Relaxed structures: Ru(0001) on LiGaO2(100) (β-NaFeO2 structure)

The metal film is strained to fit the substrate, and the learned potential PET-MAD placed it. DFT then relaxed the substrate's upper half and the film's two nearest planes, with the rest of the film rigid.

The substrate's slab alone (16 Ga, 16 Li and 32 O atoms), relaxed in r2SCAN+rVV10:
64
Lattice="0 4.9863 0 -12.6627 0 0 0 0 28.4979" pbc="T T F"
O -8.732 0.642 5.5
O -2.401 0.642 5.5
Li -11.949 2.515 5.519
Li -8.672 2.503 5.521
Li -5.618 2.515 5.519
Li -2.34 2.503 5.521
O -11.889 0.669 5.578
O -5.557 0.669 5.578
Ga -10.302 0.051 6.17
Ga -3.971 0.051 6.17
O -7.142 3.185 6.207
O -0.811 3.185 6.207
O -10.323 3.185 6.326
O -3.992 3.185 6.326
Ga -7.151 4.982 6.258
Ga -0.82 4.982 6.258
Li -7.119 2.545 7.984
Li -0.788 2.545 7.984
O -7.202 0.578 8.069
O -0.87 0.578 8.069
O -10.231 0.679 8.064
O -3.9 0.679 8.064
Ga -10.301 2.577 8.057
Ga -3.97 2.577 8.057
O -8.775 3.165 8.901
O -2.443 3.165 8.901
Ga -8.699 0.029 8.968
Ga -2.368 0.029 8.968
Li -11.876 0.05 8.96
Li -5.544 0.05 8.96
O -11.798 3.073 9.004
O -5.466 3.073 9.004
O -8.693 0.573 10.733
O -2.362 0.573 10.733
O -11.948 0.689 10.805
O -5.616 0.689 10.805
Li -8.748 2.549 10.79
Li -2.416 2.549 10.79
Ga -11.867 2.551 10.773
Ga -5.535 2.551 10.773
O -7.088 3.177 11.55
O -0.756 3.177 11.55
Li -10.355 0.042 11.617
Ga -7.133 0.031 11.582
Li -4.023 0.042 11.617
Ga -0.802 0.031 11.582
O -10.376 3.065 11.724
O -4.044 3.065 11.724
O -7.254 0.595 13.367
O -0.922 0.595 13.367
O -10.329 0.683 13.566
O -3.997 0.683 13.566
Li -7.145 2.536 13.55
Li -0.814 2.536 13.55
Ga -10.49 2.56 13.556
Ga -4.158 2.56 13.556
Ga -8.788 4.877 13.963
Ga -2.456 4.877 13.963
O -8.848 3.138 14.248
O -2.516 3.138 14.248
O -11.953 3.127 14.342
O -5.622 3.127 14.342
Li -11.977 4.934 14.289
Li -5.646 4.934 14.289

The strained film alone (40 Ru atoms), relaxed in r2SCAN+rVV10:
40
Lattice="0 4.9863 0 -12.6627 0 0 0 0 28.4979" pbc="T T F"
Ru -10.166 2.391 16.607
Ru -7.634 2.391 16.607
Ru -5.101 2.391 16.607
Ru -2.569 2.391 16.607
Ru -0.036 2.391 16.607
Ru -11.433 4.884 16.607
Ru -8.9 4.884 16.607
Ru -6.368 4.884 16.607
Ru -3.835 4.884 16.607
Ru -1.302 4.884 16.607
Ru -10.166 0.806 18.657
Ru -7.633 0.806 18.657
Ru -5.101 0.806 18.657
Ru -2.568 0.806 18.657
Ru -0.036 0.806 18.657
Ru -11.432 3.3 18.657
Ru -8.9 3.3 18.657
Ru -6.367 3.3 18.657
Ru -3.835 3.3 18.657
Ru -1.302 3.3 18.657
Ru -10.165 2.406 20.787
Ru -7.632 2.406 20.787
Ru -5.1 2.406 20.787
Ru -2.567 2.406 20.787
Ru -0.035 2.406 20.787
Ru -11.431 4.899 20.787
Ru -8.899 4.899 20.787
Ru -6.366 4.899 20.787
Ru -3.833 4.899 20.787
Ru -1.301 4.899 20.787
Ru -10.165 0.744 22.915
Ru -7.632 0.744 22.915
Ru -5.1 0.744 22.915
Ru -2.567 0.744 22.915
Ru -0.035 0.744 22.915
Ru -11.431 3.237 22.915
Ru -8.899 3.237 22.915
Ru -6.366 3.237 22.915
Ru -3.833 3.237 22.915
Ru -1.301 3.237 22.915
